Relaxed surfaces of CuHg2GaSe4 (I-42m)

Miller indices refer to the conventional cell with roughly a = 5.9 Å, c = 12.0 Å. A slab's termination, or an adsorbate's site, needn't be the most stable one. Unless it was free, the lattice is the bulk crystal's, which may come from another functional.

A (001) slab with C added as an adsorbate (1 C, 2 Cu, 2 Ga, 4 Hg and 8 Se atoms, net moment 0.9 μB), relaxed in RPBE with the first 11 atoms held:
17
Lattice="5.988 0 0 0 5.988 0 0 0 26.4334" pbc="T T F"
Hg 0 2.994 7.092
Se 4.199 1.316 7.465
Se 1.789 4.672 7.465
Cu 0 0 8.736
Ga 2.994 2.994 8.944
Se 1.432 1.517 10.231
Se 4.556 4.471 10.231
Hg 2.994 0 11.872
Hg 0 2.994 12.061
Se 4.426 1.477 13.703
Se 1.562 4.511 13.703
Ga 0.098 0.115 14.955
Cu 2.954 2.843 15.326
Se 1.185 1.654 16.535
C 3.767 3.941 16.667
Se 5.547 4.359 16.806
Hg 2.577 5.602 17.159

A (001) slab with C added as an adsorbate (1 C, 2 Cu, 2 Ga, 4 Hg and 8 Se atoms), relaxed in RPBE with the first 11 atoms held:
17
Lattice="5.988 0 0 0 5.988 0 0 0 26.4334" pbc="T T F"
Hg 0 2.994 7.092
Se 4.199 1.316 7.465
Se 1.789 4.672 7.465
Cu 0 0 8.736
Ga 2.994 2.994 8.944
Se 1.432 1.517 10.231
Se 4.556 4.471 10.231
Hg 2.994 0 11.872
Hg 0 2.994 12.061
Se 4.426 1.477 13.703
Se 1.562 4.511 13.703
Ga 0.127 0.057 14.928
Cu 3.56 2.442 15.773
Se 1.073 1.98 16.316
C 5.326 2.807 16.462
Se 4.938 4.634 16.677
Hg 1.914 4.926 20.961

A (001) slab (2 Cu, 2 Ga, 4 Hg and 8 Se atoms), relaxed in RPBE with the first 11 atoms held:
16
Lattice="5.988 0 0 0 5.988 0 0 0 26.4334" pbc="T T F"
Hg 0 2.994 7.092
Se 4.199 1.316 7.465
Se 1.789 4.672 7.465
Cu 0 0 8.736
Ga 2.994 2.994 8.944
Se 1.432 1.517 10.231
Se 4.556 4.471 10.231
Hg 2.994 0 11.872
Hg 0 2.994 12.061
Se 4.426 1.477 13.703
Se 1.562 4.511 13.703
Ga 5.987 5.985 14.984
Cu 3.007 2.98 15.2
Se 1.202 1.678 16.462
Se 4.78 4.315 16.472
Hg 2.99 0.004 16.839

A (001) slab with O added as an adsorbate (2 Cu, 2 Ga, 4 Hg, 1 O and 8 Se atoms), relaxed in RPBE with the first 11 atoms held:
17
Lattice="5.988 0 0 0 5.988 0 0 0 26.4334" pbc="T T F"
Hg 0 2.994 7.092
Se 4.199 1.316 7.465
Se 1.789 4.672 7.465
Cu 0 0 8.736
Ga 2.994 2.994 8.944
Se 1.432 1.517 10.231
Se 4.556 4.471 10.231
Hg 2.994 0 11.872
Hg 0 2.994 12.061
Se 4.426 1.477 13.703
Se 1.562 4.511 13.703
Ga 5.987 5.981 15.001
Cu 2.93 2.961 15.158
Se 4.834 4.092 16.27
Se 1.169 1.688 16.49
Hg 2.798 0.116 17.43
O 4.339 4.8 17.899

A (001) slab with CO added as an adsorbate (1 C, 2 Cu, 2 Ga, 4 Hg, 1 O and 8 Se atoms), relaxed in RPBE with the first 11 atoms held:
18
Lattice="5.988 0 0 0 5.988 0 0 0 26.4334" pbc="T T F"
Hg 0 2.994 7.092
Se 4.199 1.316 7.465
Se 1.789 4.672 7.465
Cu 0 0 8.736
Ga 2.994 2.994 8.944
Se 1.432 1.517 10.231
Se 4.556 4.471 10.231
Hg 2.994 0 11.872
Hg 0 2.994 12.061
Se 4.426 1.477 13.703
Se 1.562 4.511 13.703
Ga 0.001 0 14.986
Cu 2.994 2.995 15.194
Se 1.209 1.675 16.464
Se 4.785 4.311 16.464
Hg 2.995 5.985 16.843
C 1.321 4.156 20.411
O 0.559 3.632 21.077

A (001) slab with H added as an adsorbate (2 Cu, 2 Ga, 1 H, 4 Hg and 8 Se atoms, net moment 1 μB), relaxed in RPBE with the first 11 atoms held:
17
Lattice="5.988 0 0 0 5.988 0 0 0 26.4334" pbc="T T F"
Hg 0 2.994 7.092
Se 4.199 1.316 7.465
Se 1.789 4.672 7.465
Cu 0 0 8.736
Ga 2.994 2.994 8.944
Se 1.432 1.517 10.231
Se 4.556 4.471 10.231
Hg 2.994 0 11.872
Hg 0 2.994 12.061
Se 4.426 1.477 13.703
Se 1.562 4.511 13.703
Ga 5.932 5.911 15.036
Cu 3.046 2.978 15.149
Se 4.625 4.33 16.329
Se 1.447 1.437 16.373
H 0.369 2.478 16.532
Hg 4.108 4.957 20.698

A (001) slab with H added as an adsorbate (2 Cu, 2 Ga, 1 H, 4 Hg and 8 Se atoms, net moment 0.3 μB), relaxed in RPBE with the first 11 atoms held:
17
Lattice="5.988 0 0 0 5.988 0 0 0 26.4334" pbc="T T F"
Hg 0 2.994 7.092
Se 4.199 1.316 7.465
Se 1.789 4.672 7.465
Cu 0 0 8.736
Ga 2.994 2.994 8.944
Se 1.432 1.517 10.231
Se 4.556 4.471 10.231
Hg 2.994 0 11.872
Hg 0 2.994 12.061
Se 4.426 1.477 13.703
Se 1.562 4.511 13.703
Cu 3.131 3.072 15.123
Ga 5.936 5.934 15.062
Se 1.346 1.629 16.287
Se 4.599 4.44 16.427
Hg 2.293 0.16 18.124
H 2.746 5.351 19.487

A (001) slab with H added as an adsorbate (2 Cu, 2 Ga, 1 H, 4 Hg and 8 Se atoms), relaxed in RPBE with the first 11 atoms held:
17
Lattice="5.988 0 0 0 5.988 0 0 0 26.4334" pbc="T T F"
Hg 0 2.994 7.092
Se 4.199 1.316 7.465
Se 1.789 4.672 7.465
Cu 0 0 8.736
Ga 2.994 2.994 8.944
Se 1.432 1.517 10.231
Se 4.556 4.471 10.231
Hg 2.994 0 11.872
Hg 0 2.994 12.061
Se 4.426 1.477 13.703
Se 1.562 4.511 13.703
Ga 5.637 5.656 14.691
Cu 2.717 3.954 15.815
Se 4.802 4.687 16.738
Se 0.969 2.664 16.908
Hg 2.87 0.677 17.152
H 1.178 3.029 18.332

A (001) slab with H added as an adsorbate (2 Cu, 2 Ga, 1 H, 4 Hg and 8 Se atoms, net moment 0.6 μB), relaxed in RPBE with the first 11 atoms held:
17
Lattice="5.988 0 0 0 5.988 0 0 0 26.4334" pbc="T T F"
Hg 0 2.994 7.092
Se 4.199 1.316 7.465
Se 1.789 4.672 7.465
Cu 0 0 8.736
Ga 2.994 2.994 8.944
Se 1.432 1.517 10.231
Se 4.556 4.471 10.231
Hg 2.994 0 11.872
Hg 0 2.994 12.061
Se 4.426 1.477 13.703
Se 1.562 4.511 13.703
Ga 0.006 5.964 14.974
Cu 3.035 2.92 15.422
Se 1.288 1.453 16.541
Se 5.058 4.271 16.504
H 2.19 3.678 16.562
Hg 2.887 5.54 16.902

A (211) slab (5 Cu, 5 Ga, 10 Hg and 20 Se atoms), relaxed in r2SCAN+rVV10 with the first 14 atoms held:
40
Lattice="7.2438 0 0 0.3033 10.9277 0 0 0 26.521" pbc="T T F"
Se 6.001 3.04 11.151
Ga 0.303 9.394 11.498
Se 5.313 10.289 11.86
Hg 6.239 5.496 12.131
Se 3.687 6.18 12.395
Cu 4.93 1.598 12.763
Se 2.71 2.475 13.118
Hg 3.925 8.627 13.396
Se 1.374 9.303 13.682
Ga 2.617 4.729 14.029
Se 0.383 5.624 14.39
Hg 1.308 0.831 14.661
Se 6.001 1.515 14.925
Cu 0.303 7.861 15.294
Se 5.937 4.6 7.272
Se 4.735 1.022 7.653
Hg 0.967 4.159 8.059
Se 3.502 7.798 8.331
Cu 6.615 0.349 8.677
Ga 4.995 3.03 8.908
Hg 5.768 6.914 8.901
Hg 4.367 10.011 9.398
Se 2.865 4.049 9.593
Se 1.51 10.718 9.864
Cu 2.824 6.461 10.169
Se 0.463 7.122 10.541
Hg 1.245 2.153 11.013
Se 5.347 8.793 15.63
Hg 6.351 3.844 16.102
Se 3.767 4.687 16.152
Ga 4.828 0.165 16.616
Se 2.535 0.751 16.992
Cu 2.339 3.089 17.152
Se 1.636 7.612 17.339
Hg 4.38 7.069 17.421
Hg 0.55 9.707 18.16
Se 0.453 3.78 18.356
Ga 7.409 6.086 18.495
Se 5.867 0.507 18.711
Se 5.641 7.014 19.639

A (215) slab (6 Cu, 6 Ga, 12 Hg and 24 Se atoms), relaxed in r2SCAN+rVV10 with the first 19 atoms held:
48
Lattice="10.932 0 0 -3.267 10.4324 0 0 0 24.3115" pbc="T T F"
Cu 3.267 5.632 10.216
Se 8.129 1.27 10.583
Hg 5.667 2.262 10.655
Se 7.051 8.479 10.723
Ga 4.8 9.325 11.094
Se -1.279 4.942 11.456
Hg 7.2 5.955 11.533
Se 0.901 1.743 11.616
Cu 9.6 2.585 11.972
Se 0.263 8.656 12.339
Hg -2.199 9.648 12.412
Se 2.452 5.432 12.479
Ga 0.201 6.278 12.851
Se 5.054 1.895 13.212
Hg 2.601 2.908 13.29
Se 3.967 9.128 13.372
Cu 1.734 9.971 13.729
Se 6.596 5.609 14.095
Hg 4.134 6.601 14.168
Se 6.66 7.292 6.715
Se 8.716 4.075 7.064
Se 0.494 0.561 7.82
Se -0.854 7.723 7.937
Ga 6.989 5.288 7.963
Hg 4.667 7.786 8.028
Hg 9.357 1.951 8.324
Cu 7.941 8.654 8.451
Se 2.034 4.257 8.637
Se 4.067 1.141 8.931
Hg -0.201 5.469 8.931
Ga 1.831 1.955 9.287
Hg 0.293 9.142 9.67
Se 5.552 4.82 9.794
Se 3.088 8.083 9.867
Se 8.684 2.492 14.191
Hg 9.16 0.009 14.552
Ga 6.365 3.242 14.814
Cu 8.356 6.883 14.877
Se -0.4 6.18 15.207
Se -2.848 9.209 15.167
Hg -0.244 3.569 15.371
Ga 2.23 0.239 15.731
Se 2.04 2.612 16.055
Se 1.179 10.124 16.139
Hg 1.696 7.636 16.319
Cu 3.931 3.994 16.596
Se 3.732 6.274 16.798
Se 5.906 2.909 17.024

A (213) slab (5 Cu, 5 Ga, 10 Hg and 20 Se atoms), relaxed in r2SCAN+rVV10 with the first 16 atoms held:
40
Lattice="7.2438 0 0 2.3135 12.7371 0 0 0 24.6193" pbc="T T F"
Se 3.86 9.178 10.333
Ga 4.93 6.999 10.494
Se 7.151 11.197 10.667
Hg 8.552 8.972 11.036
Se 1.546 0.366 11.412
Cu 4.93 10.946 11.579
Se 4.85 2.412 11.734
Hg 6.239 0.183 12.122
Se 1.546 4.335 12.504
Ga 2.617 2.156 12.665
Se 4.837 6.354 12.838
Hg 6.239 4.13 13.207
Se 1.546 8.26 13.583
Cu 2.617 6.103 13.75
Se 4.85 10.306 13.905
Hg 6.239 8.077 14.293
Se 6.368 10.248 6.891
Se 2.272 12.107 7.313
Hg 4.034 10.414 7.945
Se 4.01 1.38 8.053
Cu 6.875 8.611 8.344
Ga 7.332 11.967 8.324
Se 7.143 3.243 8.432
Hg 1.478 1.205 8.61
Se 4.112 5.313 9.032
Cu 5 3.068 9.433
Hg 1.728 4.624 9.383
Se 7.258 6.998 9.864
Se 8.922 12.268 14.787
Ga 2.623 9.984 14.945
Hg 6.413 12.016 14.931
Se 2.716 1.543 15.055
Cu 0.429 1.509 15.434
Hg 4.14 3.622 15.725
Se 2.72 5.706 16.206
Ga 7.665 5.259 16.382
Se 6.58 3.204 16.558
Se 6.812 7.374 16.969
Hg 4.387 7.991 17.13
Se 2.617 9.689 17.291
